Relaxed point defects in ZnIn2SnP4 (I-4)

Each is one defect in a periodic cell, named by the atoms that it adds and removes. Nearby atoms may have rearranged, and its site needn't be the most stable one. Unless it was free, the lattice is the bulk crystal's, which may come from another functional.

One P vacancy (In12P23Sn6Zn6, charge -3), loosely relaxed in r2SCAN+rVV10:
47
Lattice="2.8828 -8.6483 -5.7455 2.8828 8.6483 -5.7455 8.6483 -2.8828 5.7455" pbc="T T T"
In 5.845 2.252 -9.065
In 5.825 -2.859 -8.556
P 4.296 -4.287 -7.099
P 7.387 -1.473 -7.107
P 4.246 1.483 -7.082
Zn 8.6 -2.945 -5.7
In 5.79 -0.05 -5.745
Zn 2.919 2.895 -5.726
Zn 2.918 -8.232 -5.56
In 5.439 -6.231 -5.587
P 7.153 -4.374 -4.454
P 13.122 -4.152 -4.356
P 10.066 -1.579 -4.352
P 4.261 -1.546 -4.356
P 7.329 1.522 -4.413
P 4.309 4.265 -4.374
Sn 5.559 -8.307 -2.981
In 8.595 -5.778 -2.89
Sn 5.749 -2.991 -2.898
In 8.678 -0.008 -2.884
Sn 5.822 2.873 -2.9
Sn 11.548 -2.918 -2.804
In 2.92 0.022 -2.842
P 4.322 -4.546 -1.531
P 10.157 -10.063 -1.419
P 10.156 -4.426 -1.361
P 7.115 -1.423 -1.41
P 4.45 1.442 -1.398
P 10.205 1.411 -1.37
P 7.151 4.409 -1.382
P 7.168 -7.167 -1.324
P 1.33 -1.23 -1.249
Zn 5.795 -5.714 -0.063
In 2.937 -2.903 -0.092
Zn 11.524 -5.826 0.009
In 8.655 -2.877 0.005
Zn 5.745 -0.019 -0.05
In 8.706 2.95 0.012
In 8.69 -8.585 0.069
P 4.289 -1.273 1.344
P 7.152 1.386 1.317
P 7.128 -4.366 1.394
P 10.151 -1.331 1.38
P 10.216 -7.134 1.499
In 5.705 -2.768 2.835
Sn 8.698 -5.679 2.918
Sn 8.656 0.087 2.858

One P vacancy (In12P23Sn6Zn6, charge +1), loosely relaxed in r2SCAN+rVV10:
47
Lattice="2.8828 -8.6483 -5.7455 2.8828 8.6483 -5.7455 8.6483 -2.8828 5.7455" pbc="T T T"
In 5.751 2.946 -8.554
In 5.827 -2.914 -8.537
P 7.352 -1.39 -7.202
P 4.244 -4.325 -7.055
P 4.277 1.477 -7.123
Zn 8.656 -2.844 -5.812
In 11.474 -0.015 -5.774
Zn 2.92 2.898 -5.754
In 5.806 -5.797 -5.678
Zn 2.894 -2.879 -5.748
In 5.804 -0.031 -5.735
In 5.777 5.761 -5.705
P 7.281 -4.214 -4.365
P 4.277 -1.537 -4.373
P 10.016 -1.538 -4.369
P 7.267 1.53 -4.351
P 13.051 -4.279 -4.308
P 4.277 4.223 -4.348
Sn 5.601 -8.361 -3.081
Sn 5.786 -2.856 -2.864
Sn 11.533 -2.869 -2.881
In 2.902 0.009 -2.894
In 8.648 0.001 -2.859
Sn 11.537 2.851 -2.889
In 8.596 5.792 -2.887
In 8.667 -5.758 -2.844
Sn 5.768 2.873 -2.845
P 10.163 -10.119 -1.399
P 7.098 -7.143 -1.402
P 4.451 -4.372 -1.361
P 10.208 -4.373 -1.372
P 1.395 -1.421 -1.406
P 7.139 -1.385 -1.35
P 10.197 1.375 -1.372
P 7.133 4.374 -1.356
P 4.41 1.345 -1.335
Zn 11.269 5.497 -0.258
Zn 5.795 -5.775 0.013
In 8.665 -2.893 0.006
Zn 5.776 -0.039 0.024
In 8.658 2.859 0.012
P 10.168 -7.161 1.314
P 7.153 -4.4 1.384
P 10.181 -1.354 1.351
P 4.321 -1.287 1.39
P 7.153 1.347 1.388
Sn 8.684 -0.006 2.85

One P vacancy (In12P23Sn6Zn6, charge -1), loosely relaxed in r2SCAN+rVV10:
47
Lattice="2.8828 -8.6483 -5.7455 2.8828 8.6483 -5.7455 8.6483 -2.8828 5.7455" pbc="T T T"
In 5.862 -2.879 -8.58
Sn 8.342 0.117 -8.647
P 4.487 1.552 -7.297
P 4.208 -4.174 -7.178
P 7.367 -1.591 -7.012
In 5.803 -0.037 -5.761
Zn 3.047 2.848 -5.847
Zn 8.667 -2.997 -5.661
In 11.526 0.016 -5.722
In 5.364 -5.738 -5.491
P 10.048 -1.557 -4.351
P 4.266 -1.511 -4.356
P 4.305 4.215 -4.364
P 7.221 -4.298 -4.339
P 13.089 -4.228 -4.341
P 7.236 1.54 -4.32
In 3.326 -5.897 -3.288
Sn 5.801 -2.86 -2.855
Sn 11.59 -2.838 -2.85
In 2.91 0.043 -2.862
In 8.657 0.002 -2.871
In 8.601 -5.794 -2.805
Sn 5.71 2.855 -2.771
P 10.176 -10.078 -1.441
P 4.433 -4.424 -1.438
P 10.162 -4.319 -1.385
P 1.402 -1.424 -1.397
P 10.236 1.359 -1.378
P 7.086 -7.224 -1.342
P 7.088 -1.313 -1.337
P 7.163 4.351 -1.34
P 4.226 1.47 -1.206
Zn 11.294 5.563 -0.292
Zn 5.786 -5.77 0.001
Zn 11.486 -5.72 -0.02
In 2.947 -2.924 0.008
In 8.634 -2.837 0.006
Zn 5.669 0.031 0.033
In 8.702 2.852 0.019
P 10.217 -1.326 1.314
P 10.198 -7.145 1.36
P 7.152 -4.392 1.38
P 4.292 -1.301 1.42
P 7.132 1.374 1.372
Sn 8.678 -5.796 2.835
In 5.708 -2.849 2.849
Sn 8.704 0.054 2.812

One P vacancy (In12P23Sn6Zn6, charge -2, atomic moments summing to 0.6 μB), relaxed in r2SCAN+rVV10:
47
Lattice="2.8828 -8.6483 -5.7455 2.8828 8.6483 -5.7455 8.6483 -2.8828 5.7455" pbc="T T T"
In 5.814 -2.838 -8.569
P 4.249 -4.266 -7.147
P 7.361 -1.516 -7.051
P 4.304 1.51 -7.113
Zn 3.122 -8.328 -5.841
In 5.167 -6.285 -5.668
Zn 8.533 -3.046 -5.667
In 5.783 -0.048 -5.725
In 11.528 -0.019 -5.696
Zn 2.941 2.903 -5.741
P 7.012 -4.498 -4.461
P 13.232 -4.049 -4.393
P 4.246 -1.572 -4.39
P 7.287 1.537 -4.368
P 4.304 4.268 -4.352
P 10.007 -1.612 -4.347
In 3.135 -6.014 -3.018
Sn 5.529 -8.403 -2.892
In 8.574 -5.796 -2.906
Sn 5.754 -2.968 -2.905
In 2.929 0.007 -2.9
In 8.662 -0.005 -2.868
Sn 11.587 -2.881 -2.846
Sn 5.775 2.871 -2.838
P 10.18 -10.068 -1.436
P 4.404 -4.406 -1.357
P 10.16 -4.403 -1.419
P 1.397 -1.35 -1.367
P 7.103 -1.412 -1.405
P 4.358 1.425 -1.356
P 10.212 1.404 -1.372
P 7.148 4.407 -1.362
P 7.152 -7.181 -1.311
Zn 11.484 -5.825 -0.034
Zn 5.825 -5.741 0.008
In 8.663 -2.876 -0.02
In 2.944 -2.842 0.026
Zn 5.735 0.009 -0.05
In 8.776 3.004 0.009
P 7.172 1.433 1.275
P 10.199 -7.189 1.428
P 7.165 -4.376 1.403
P 10.157 -1.33 1.353
P 4.334 -1.233 1.42
Sn 8.636 0.095 2.805
Sn 8.706 -5.759 2.869
In 5.73 -2.8 2.854

One P vacancy (In12P23Sn6Zn6, charge -4, atomic moments summing to 0.5 μB), relaxed in r2SCAN+rVV10:
47
Lattice="2.8828 -8.6483 -5.7455 2.8828 8.6483 -5.7455 8.6483 -2.8828 5.7455" pbc="T T T"
In 5.801 -2.868 -8.562
P 4.286 -4.294 -7.098
P 7.373 -1.495 -7.115
P 4.271 1.506 -7.123
In 5.783 -0.048 -5.77
Zn 8.616 -2.932 -5.705
Zn 2.921 2.885 -5.746
Zn 3.034 -8.216 -5.456
In 5.391 -6.184 -5.484
P 7.187 -4.34 -4.442
P 13.109 -4.155 -4.365
P 10.071 -1.563 -4.365
P 7.315 1.521 -4.416
P 4.302 4.263 -4.377
P 4.255 -1.531 -4.346
In 3.044 -6.274 -3.341
Sn 5.471 -8.368 -3.115
In 8.577 -5.792 -2.876
Sn 5.76 -2.975 -2.895
In 8.683 0 -2.89
Sn 5.803 2.864 -2.885
Sn 11.554 -2.905 -2.821
In 2.907 0.022 -2.802
P 4.325 -4.518 -1.521
P 10.204 -10.121 -1.38
P 7.098 -7.215 -1.39
P 10.155 -4.415 -1.368
P 7.118 -1.406 -1.407
P 10.208 1.416 -1.382
P 7.158 4.397 -1.38
P 4.407 1.471 -1.35
P 1.319 -1.205 -1.199
Zn 5.795 -5.736 -0.084
In 2.951 -2.879 -0.069
In 8.677 -8.591 0.002
Zn 11.523 -5.823 0.008
In 8.646 -2.882 0.009
Zn 5.724 -0.019 -0.041
In 8.702 2.931 0.026
P 7.142 1.368 1.335
P 10.184 -7.148 1.443
P 7.122 -4.398 1.372
P 4.332 -1.311 1.377
P 10.155 -1.338 1.38
In 5.752 -2.798 2.846
Sn 8.735 -5.673 2.902
Sn 8.645 0.059 2.875

One Zn vacancy (In12P24Sn6Zn5, charge -2), loosely relaxed in r2SCAN+rVV10:
47
Lattice="2.8828 -8.6483 -5.7455 2.8828 8.6483 -5.7455 8.6483 -2.8828 5.7455" pbc="T T T"
In 5.714 -2.83 -8.683
P 4.247 -4.263 -7.14
P 7.29 -1.491 -7.142
P 4.232 1.492 -7.135
Zn 8.644 -2.878 -5.761
In 5.755 -0.005 -5.752
In 5.699 -5.816 -5.706
Zn 2.882 2.873 -5.743
P 4.157 -7.453 -4.513
P 13.149 -4.087 -4.492
P 7.248 -4.246 -4.389
P 4.246 -1.527 -4.357
P 10.036 -1.538 -4.37
P 7.259 1.53 -4.369
P 4.272 4.245 -4.378
Sn 5.73 -8.601 -2.927
In 2.938 -5.844 -2.948
In 8.641 -5.767 -2.871
Sn 5.765 -2.889 -2.877
Sn 11.571 -2.939 -2.918
In 8.669 0.005 -2.872
Sn 5.762 2.897 -2.865
In 2.816 -0.049 -2.801
P 7.122 -7.163 -1.367
P 4.407 -4.398 -1.39
P 10.174 -4.378 -1.371
P 7.122 -1.383 -1.37
P 4.402 1.391 -1.373
P 10.184 1.398 -1.37
P 7.14 4.381 -1.365
P 10.32 -10.239 -1.258
P 1.228 -1.296 -1.241
In 8.692 -8.706 -0.057
In 2.857 -2.844 -0.053
Zn 5.782 -5.756 0.009
Zn 11.529 -5.791 -0.005
In 8.651 -2.886 0.02
Zn 5.756 0.009 0.01
In 8.717 2.939 0.061
P 10.148 -7.148 1.37
P 7.163 -4.421 1.407
P 4.392 -1.366 1.389
P 10.143 -1.352 1.397
P 7.163 1.374 1.365
Sn 8.724 -5.747 2.913
In 5.831 -2.828 2.936
Sn 8.595 -0.024 2.911

One Sn vacancy (In12P24Sn5Zn6, charge -4), loosely relaxed in r2SCAN+rVV10:
47
Lattice="2.8828 -8.6483 -5.7455 2.8828 8.6483 -5.7455 8.6483 -2.8828 5.7455" pbc="T T T"
Zn 5.761 -0.008 -11.485
In 5.843 -2.977 -8.717
Sn 8.647 -0.038 -8.626
In 5.77 2.882 -8.581
P 4.255 -4.271 -7.109
P 7.281 -1.511 -7.119
P 4.233 1.509 -7.066
Zn 8.763 -2.966 -5.855
In 5.863 -5.868 -5.843
Zn 2.906 -2.871 -5.739
In 11.529 -0.021 -5.745
In 5.898 0.085 -5.658
Zn 8.566 2.752 -5.66
Zn 2.945 3.033 -5.664
In 5.642 5.678 -5.643
P 4.273 -7.279 -4.366
P 13.017 -4.26 -4.369
P 7.26 -4.228 -4.398
P 4.281 -1.497 -4.368
P 10.021 -1.545 -4.365
P 7.092 1.704 -4.182
P 4.434 4.059 -4.179
In 8.57 0.098 -2.974
In 8.653 -5.767 -2.911
Sn 5.761 -2.89 -2.87
Sn 11.565 -2.862 -2.867
Sn 11.504 2.904 -2.854
In 2.999 0.097 -2.768
In 8.517 5.663 -2.782
P 4.608 1.582 -1.556
P 6.908 4.169 -1.578
P 10.164 -10.162 -1.399
P 7.123 -7.151 -1.383
P 10.172 -4.365 -1.375
P 1.378 -1.372 -1.383
P 7.114 -1.366 -1.378
P 10.15 1.389 -1.374
P 4.411 -4.375 -1.338
Zn 5.631 0.068 -0.083
In 8.547 2.988 -0.111
In 8.631 -2.856 0.023
P 7.15 1.342 1.339
P 10.142 -7.113 1.386
P 7.123 -4.416 1.367
P 4.381 -1.38 1.359
P 10.172 -1.342 1.379
Sn 8.653 0.012 2.863

One Sn vacancy (In12P24Sn5Zn6, charge -3, atomic moments summing to 0.5 μB), relaxed in r2SCAN+rVV10:
47
Lattice="2.8828 -8.6483 -5.7455 2.8828 8.6483 -5.7455 8.6483 -2.8828 5.7455" pbc="T T T"
Zn 5.767 -0.018 -11.472
In 5.858 -2.98 -8.648
Sn 8.644 -0.04 -8.62
In 5.771 2.882 -8.589
P 4.26 -4.273 -7.096
P 7.299 -1.517 -7.095
P 4.228 1.493 -7.096
In 5.856 -5.881 -5.832
Zn 8.77 -2.958 -5.824
Zn 2.9 -2.867 -5.738
In 11.53 -0.023 -5.739
In 5.852 0.07 -5.683
Zn 8.603 2.799 -5.699
Zn 2.898 2.941 -5.7
In 5.711 5.707 -5.672
P 4.271 -7.287 -4.358
P 7.261 -4.236 -4.409
P 4.271 -1.493 -4.369
P 13.043 -4.278 -4.35
P 10.007 -1.52 -4.347
P 7.129 1.687 -4.276
P 4.37 4.099 -4.3
In 8.652 -5.768 -2.91
Sn 5.77 -2.885 -2.894
Sn 11.55 -2.878 -2.877
In 8.551 0.108 -2.923
In 2.984 0.083 -2.754
Sn 11.503 2.889 -2.85
In 8.545 5.677 -2.76
P 4.583 1.577 -1.564
P 6.94 4.207 -1.556
P 10.184 -10.157 -1.383
P 7.131 -7.158 -1.385
P 4.426 -4.369 -1.359
P 10.167 -4.369 -1.374
P 1.366 -1.387 -1.374
P 7.093 -1.359 -1.376
P 10.133 1.4 -1.351
Zn 5.629 0.082 -0.076
In 8.549 3.004 -0.081
In 8.622 -2.859 0.014
P 7.155 1.346 1.336
P 10.142 -7.112 1.384
P 7.128 -4.405 1.382
P 4.4 -1.373 1.376
P 10.15 -1.364 1.391
Sn 8.653 0.018 2.87

One In vacancy (In11P24Sn6Zn6, charge -3), loosely relaxed in r2SCAN+rVV10:
47
Lattice="2.8828 -8.6483 -5.7455 2.8828 8.6483 -5.7455 8.6483 -2.8828 5.7455" pbc="T T T"
In 5.853 -2.789 -8.504
Sn 8.598 -0.086 -8.535
In 5.699 2.786 -8.491
P 4.242 -4.256 -7.104
P 7.142 -1.291 -6.914
P 4.374 1.324 -6.906
Zn 8.573 -2.82 -5.83
Zn 2.93 2.852 -5.833
Zn 2.908 -8.654 -5.725
In 5.772 -5.789 -5.741
Zn 2.949 -2.818 -5.656
In 11.531 0.009 -5.725
Zn 8.574 2.805 -5.677
In 5.766 5.746 -5.743
P 4.477 -1.38 -4.577
P 7.044 1.371 -4.596
P 7.265 -4.235 -4.375
P 10.025 -1.542 -4.377
P 4.281 -7.302 -4.331
P 13.034 -4.22 -4.332
P 4.23 4.263 -4.348
Sn 5.676 -2.845 -2.957
In 2.989 -0.074 -3
In 8.542 0.071 -3.014
Sn 5.832 2.832 -2.981
In 8.645 -5.755 -2.867
Sn 11.542 2.875 -2.868
In 8.646 5.758 -2.876
Sn 11.585 -2.78 -2.794
P 10.19 -10.142 -1.374
P 7.12 -7.152 -1.373
P 4.425 -4.387 -1.375
P 10.198 -4.384 -1.378
P 1.391 -1.364 -1.405
P 7.111 -1.398 -1.422
P 4.416 1.397 -1.418
P 10.134 1.377 -1.412
P 7.097 4.377 -1.385
In 8.637 -2.883 -0.035
Zn 5.77 0 -0.043
In 8.665 2.915 0.007
P 10.187 -7.137 1.408
P 7.147 -4.432 1.365
P 10.152 -1.361 1.353
P 4.387 -1.343 1.37
P 7.155 1.352 1.368
Sn 8.681 0.003 2.867

One In vacancy (In11P24Sn6Zn6, charge -2, atomic moments summing to 0.6 μB), loosely relaxed in r2SCAN+rVV10:
47
Lattice="2.8828 -8.6483 -5.7455 2.8828 8.6483 -5.7455 8.6483 -2.8828 5.7455" pbc="T T T"
Sn 8.605 -0.057 -8.552
In 5.82 -2.809 -8.523
In 5.734 2.807 -8.517
P 4.235 -4.258 -7.102
P 7.15 -1.317 -6.948
P 4.366 1.354 -6.945
In 5.779 -5.784 -5.753
Zn 8.589 -2.83 -5.776
Zn 2.917 2.862 -5.768
Zn 8.579 2.811 -5.669
In 5.769 5.75 -5.749
Zn 2.949 -2.826 -5.641
P 4.479 -1.374 -4.595
P 7.05 1.38 -4.595
P 4.281 -7.296 -4.352
P 7.26 -4.232 -4.374
P 13.036 -4.227 -4.354
P 10.034 -1.528 -4.365
P 4.249 4.264 -4.345
Sn 5.677 -2.833 -2.956
In 2.991 -0.078 -3
In 8.535 0.069 -2.997
Sn 5.831 2.827 -2.966
In 8.643 -5.76 -2.867
Sn 11.577 -2.826 -2.803
P 10.191 -10.141 -1.376
P 7.119 -7.145 -1.368
P 4.434 -4.379 -1.376
P 10.188 -4.396 -1.369
P 1.396 -1.364 -1.407
P 7.106 -1.398 -1.414
P 4.415 1.39 -1.421
P 10.15 1.361 -1.412
P 7.094 4.391 -1.388
In 8.654 -8.636 0.015
In 8.632 -2.885 -0.028
Zn 0.028 -0.005 0.009
Zn 5.759 -0.002 -0.036
In 8.654 2.901 0.01
P 10.178 -7.134 1.409
P 7.145 -4.432 1.367
P 10.146 -1.367 1.36
P 4.382 -1.348 1.376
P 7.147 1.348 1.365
Sn 8.66 -5.768 2.884
In 5.77 -2.885 2.87
Sn 8.673 0.007 2.87

One interstitial P atom (In12P25Sn6Zn6, charge +1), loosely relaxed in r2SCAN+rVV10:
49
Lattice="2.8828 -8.6483 -5.7455 2.8828 8.6483 -5.7455 8.6483 -2.8828 5.7455" pbc="T T T"
In 5.815 -2.805 -8.353
P 4.293 1.455 -7.185
P 4.228 -4.27 -7.061
P 7.364 -1.398 -7.025
Zn 2.901 2.612 -5.782
In 5.763 -5.787 -5.713
Zn 2.879 -2.857 -5.733
Zn 8.658 -2.842 -5.687
In 5.777 0.045 -5.685
Zn 8.638 2.879 -5.746
P 13.079 -4.339 -4.459
P 4.253 -7.325 -4.379
P 7.275 -4.237 -4.369
P 4.279 -1.527 -4.372
P 4.238 4.308 -4.422
P 10.064 -1.495 -4.337
P 7.293 1.559 -4.316
Sn 5.786 -8.633 -2.89
In 2.911 -5.751 -2.908
Sn 5.772 -2.889 -2.882
Sn 11.541 -2.927 -2.908
In 2.892 -0.037 -2.853
Sn 5.717 2.848 -2.869
In 8.61 -5.754 -2.82
In 8.6 -0.057 -2.842
P 7.025 4.483 -1.461
P 10.211 -10.114 -1.416
P 4.423 -4.393 -1.387
P 10.184 -4.38 -1.374
P 1.356 -1.388 -1.377
P 4.391 1.37 -1.351
P 10.175 1.473 -1.396
P 7.103 -7.156 -1.348
P 7.095 -1.405 -1.339
In 8.672 -8.651 -0.028
In 2.911 -2.873 -0.048
In 8.635 -2.916 -0.006
Zn 5.722 -0.027 0.005
In 8.303 2.958 -0.002
P 10.814 2.066 0.633
P 10.172 -7.123 1.343
P 7.138 -4.427 1.357
P 4.37 -1.373 1.374
P 10.136 -1.431 1.388
P 7.048 1.33 1.411
Sn 8.699 -5.739 2.809
In 5.811 -2.86 2.846
Sn 8.705 0.059 2.816
Zn 8.639 -2.874 5.702

One interstitial P atom (In12P25Sn6Zn6, charge +3), relaxed in r2SCAN+rVV10:
49
Lattice="2.8828 -8.6483 -5.7455 2.8828 8.6483 -5.7455 8.6483 -2.8828 5.7455" pbc="T T T"
In 6.021 -2.925 -8.597
P 4.189 -4.255 -7.248
P 7.351 -1.47 -7.077
P 4.273 1.563 -7.075
In 5.775 0.009 -5.757
In 5.762 -5.852 -5.699
Zn 8.668 -2.908 -5.746
Zn 2.878 2.917 -5.734
Zn 8.638 2.886 -5.75
Zn 2.904 -2.885 -5.638
P 7.216 -4.21 -4.43
P 4.303 -1.515 -4.377
P 10.013 -1.499 -4.432
P 7.269 1.532 -4.399
P 4.331 4.229 -4.437
P 4.205 -7.341 -4.343
P 12.905 -4.377 -4.223
Sn 5.782 -8.657 -2.884
In 8.427 -5.759 -2.891
P 11.548 -5.787 -2.897
In 2.904 -5.73 -2.857
Sn 5.771 -2.861 -2.872
Sn 11.528 -2.661 -2.872
In 2.91 -0.049 -2.858
In 8.653 0.02 -2.931
Sn 5.771 2.859 -2.923
P 10.247 -4.438 -1.516
P 4.456 -4.372 -1.387
P 1.375 -1.428 -1.371
P 7.171 -1.359 -1.389
P 10.224 1.345 -1.438
P 4.42 1.4 -1.39
P 7.071 4.4 -1.434
P 10.128 -10.259 -1.324
P 7.086 -7.171 -1.347
In 8.657 2.877 -0.267
Zn 5.764 -0.001 -0.052
In 8.667 -8.635 -0.031
In 2.966 -2.865 -0.024
In 8.602 -2.887 0.025
Zn 0.057 -0.048 -0.035
P 10.217 -1.432 1.321
P 10.161 -7.143 1.357
P 7.161 -4.454 1.359
P 4.435 -1.314 1.369
P 7.288 1.437 1.502
Sn 8.686 -5.777 2.843
In 5.757 -2.917 2.824
Sn 8.671 -0.268 2.881

One interstitial P atom (In12P25Sn6Zn6, charge -1), loosely relaxed in r2SCAN+rVV10:
49
Lattice="2.8828 -8.6483 -5.7455 2.8828 8.6483 -5.7455 8.6483 -2.8828 5.7455" pbc="T T T"
In 5.723 -2.913 -8.67
Sn 8.607 -0.008 -8.633
P 4.457 1.489 -7.338
P 7.276 -1.537 -7.152
P 4.208 -4.28 -7.146
Zn 3.197 2.863 -5.97
In 5.785 -5.762 -5.814
Zn 2.927 -2.865 -5.778
Zn 8.631 -2.931 -5.76
In 5.747 -0.034 -5.748
In 11.392 0.024 -5.663
Zn 8.532 2.906 -5.745
P 4.315 -7.308 -4.47
P 13.026 -4.231 -4.411
P 7.048 -4.064 -4.426
P 4.234 -1.524 -4.377
P 4.289 4.219 -4.385
P 9.709 -6.98 -4.292
P 9.93 -1.531 -4.308
P 7.267 1.481 -4.332
In 3.027 -5.673 -3.028
In 8.304 -5.538 -2.886
Sn 11.542 -2.864 -2.913
Sn 5.789 2.88 -2.88
In 2.944 -0.001 -2.812
Sn 11.055 -8.356 -2.674
Sn 5.906 -2.535 -2.714
In 8.679 0.039 -2.726
P 10.218 -4.523 -1.566
P 7.019 -7.132 -1.352
P 4.444 -4.298 -1.444
P 1.344 -1.35 -1.394
P 4.472 1.38 -1.367
P 10.325 1.453 -1.358
P 7.152 4.354 -1.369
P 10.034 -10.138 -1.278
P 7.695 -0.994 -0.59
In 8.824 -3.186 -0.026
In 2.875 -2.898 -0.047
Zn 5.726 0.081 0.136
In 8.652 2.817 0.056
P 9.17 -0.177 0.919
P 10.655 -1.734 0.952
P 10.146 -7.094 1.289
P 7.13 -4.431 1.356
P 4.35 -1.362 1.371
Sn 8.686 -5.746 2.814
In 5.751 -2.882 2.852
Zn 8.635 -2.877 5.722

One interstitial P atom (In12P25Sn6Zn6, charge -3), loosely relaxed in r2SCAN+rVV10:
49
Lattice="2.8828 -8.6483 -5.7455 2.8828 8.6483 -5.7455 8.6483 -2.8828 5.7455" pbc="T T T"
In 5.71 -2.927 -8.627
Sn 8.588 0.005 -8.623
P 4.184 -4.38 -7.24
P 7.254 -1.529 -7.134
P 4.175 1.552 -7.126
In 5.708 -5.795 -5.781
Zn 8.601 -3.039 -5.848
Zn 14.349 -2.861 -5.778
In 5.636 -0.031 -5.804
In 11.495 0.004 -5.772
Zn 8.495 2.965 -5.731
In 5.8 5.665 -5.724
Zn 3.002 2.612 -5.367
P 10.003 -1.67 -4.551
P 4.187 -7.29 -4.367
P 7.135 -4.204 -4.409
P 4.323 -1.678 -4.401
P 7.144 1.518 -4.439
P 13.009 -4.197 -4.332
P 4.316 4.207 -4.281
P 9.746 -6.985 -3.925
In 8.329 -0.324 -3.134
In 2.811 -5.674 -2.895
Sn 11.473 -2.825 -2.888
Sn 5.73 2.752 -2.827
Sn 6.04 -2.602 -2.749
In 3.112 -0.371 -2.65
In 8.322 -5.494 -2.648
P 10.531 0.882 -2.242
P 4.424 -4.317 -1.49
P 10.149 -10.106 -1.408
P 7.131 4.301 -1.447
P 6.958 -7.146 -1.271
P 10.151 -4.304 -1.338
P 1.287 -1.504 -1.275
P 4.47 1.276 -1.239
P 7.99 -0.516 -0.586
P 9.637 0.908 -0.252
Zn 11.585 -5.801 -0.134
In 8.92 -2.746 0.188
Zn 5.886 0.226 0.286
In 8.343 3.009 0.333
P 10.146 -7.055 1.243
P 7.126 -4.257 1.244
P 4.375 -1.318 1.362
P 10.511 -1.669 1.78
Sn 8.596 -0.095 2.584
Sn 8.616 -5.671 2.718
In 5.754 -2.854 2.869

One interstitial P atom (In12P25Sn6Zn6, charge +2, atomic moments summing to 0.5 μB), loosely relaxed in r2SCAN+rVV10:
49
Lattice="2.8828 -8.6483 -5.7455 2.8828 8.6483 -5.7455 8.6483 -2.8828 5.7455" pbc="T T T"
Sn 8.665 -0.015 -8.605
In 5.971 -2.937 -8.539
P 4.213 -4.281 -7.185
P 7.351 -1.475 -7.053
P 4.268 1.571 -7.056
In 5.702 -5.819 -5.714
Zn 2.901 -2.883 -5.716
Zn 8.652 -2.918 -5.699
In 5.769 0.01 -5.738
Zn 2.879 2.92 -5.696
Zn 8.643 2.885 -5.735
P 7.222 -4.252 -4.401
P 4.291 -1.535 -4.381
P 10.014 -1.515 -4.398
P 7.266 1.538 -4.377
P 4.317 4.264 -4.418
P 4.212 -7.365 -4.327
P 12.927 -4.346 -4.261
P 11.584 -5.818 -3.218
In 2.901 -5.743 -2.853
Sn 5.785 -2.865 -2.874
In 2.917 -0.032 -2.876
In 8.635 -0.002 -2.913
Sn 5.745 2.868 -2.917
In 8.484 -5.743 -2.837
Sn 11.513 -2.705 -2.819
P 10.214 -4.411 -1.453
P 10.245 1.334 -1.45
P 4.458 -4.377 -1.385
P 1.389 -1.428 -1.386
P 7.163 -1.374 -1.364
P 4.396 1.417 -1.382
P 7.055 4.428 -1.444
P 10.127 -10.255 -1.315
P 7.092 -7.177 -1.333
In 8.662 2.888 -0.358
Zn 5.743 0.006 -0.096
In 8.658 -8.651 -0.003
In 2.972 -2.862 -0.021
In 8.669 -2.916 -0.01
Zn 0.065 -0.052 -0.049
P 10.181 -7.142 1.344
P 10.194 -1.407 1.347
P 7.168 -4.436 1.359
P 4.441 -1.298 1.372
P 7.275 1.429 1.463
Sn 8.699 -5.777 2.821
In 5.772 -2.903 2.816
Sn 8.68 -0.227 2.919

One interstitial P atom (In12P25Sn6Zn6, charge -2, atomic moments summing to 0.5 μB), loosely relaxed in r2SCAN+rVV10:
49
Lattice="2.8828 -8.6483 -5.7455 2.8828 8.6483 -5.7455 8.6483 -2.8828 5.7455" pbc="T T T"
In 5.768 -2.939 -8.639
Sn 8.635 -0.01 -8.634
P 4.446 1.463 -7.309
P 4.26 -4.3 -7.171
P 7.316 -1.534 -7.145
Zn 3.169 2.84 -5.953
In 5.793 -5.744 -5.806
Zn 3.001 -2.895 -5.789
Zn 8.659 -2.947 -5.759
Zn 8.575 2.857 -5.751
In 5.767 -0.053 -5.74
In 11.455 -0.069 -5.706
P 4.331 -7.332 -4.472
P 9.57 -6.835 -4.51
P 13.054 -4.277 -4.389
P 7.032 -4.021 -4.418
P 4.205 -1.489 -4.364
P 4.312 4.207 -4.397
P 9.948 -1.551 -4.295
P 7.285 1.462 -4.326
In 3.028 -5.71 -3.016
In 8.315 -5.488 -2.884
Sn 11.558 -2.9 -2.911
Sn 5.8 2.867 -2.879
In 2.879 0.033 -2.838
Sn 5.881 -2.512 -2.705
In 8.682 0.007 -2.705
Sn 10.766 -8.107 -2.535
P 10.228 -4.512 -1.515
P 7.076 -7.156 -1.363
P 4.475 -4.339 -1.445
P 1.365 -1.396 -1.406
P 4.421 1.382 -1.409
P 10.36 1.436 -1.403
P 7.175 4.348 -1.394
P 10.086 -10.251 -1.303
P 7.681 -0.913 -0.524
In 2.905 -2.928 -0.056
In 8.831 -3.111 -0.022
In 8.701 2.784 0.029
Zn 11.536 5.71 -0.017
Zn 5.653 0.082 0.078
P 10.533 -1.584 1.041
P 9.013 -0.053 1.071
P 10.183 -7.136 1.259
P 7.16 -4.446 1.331
P 4.36 -1.375 1.362
Sn 8.721 -5.776 2.775
In 5.773 -2.905 2.834
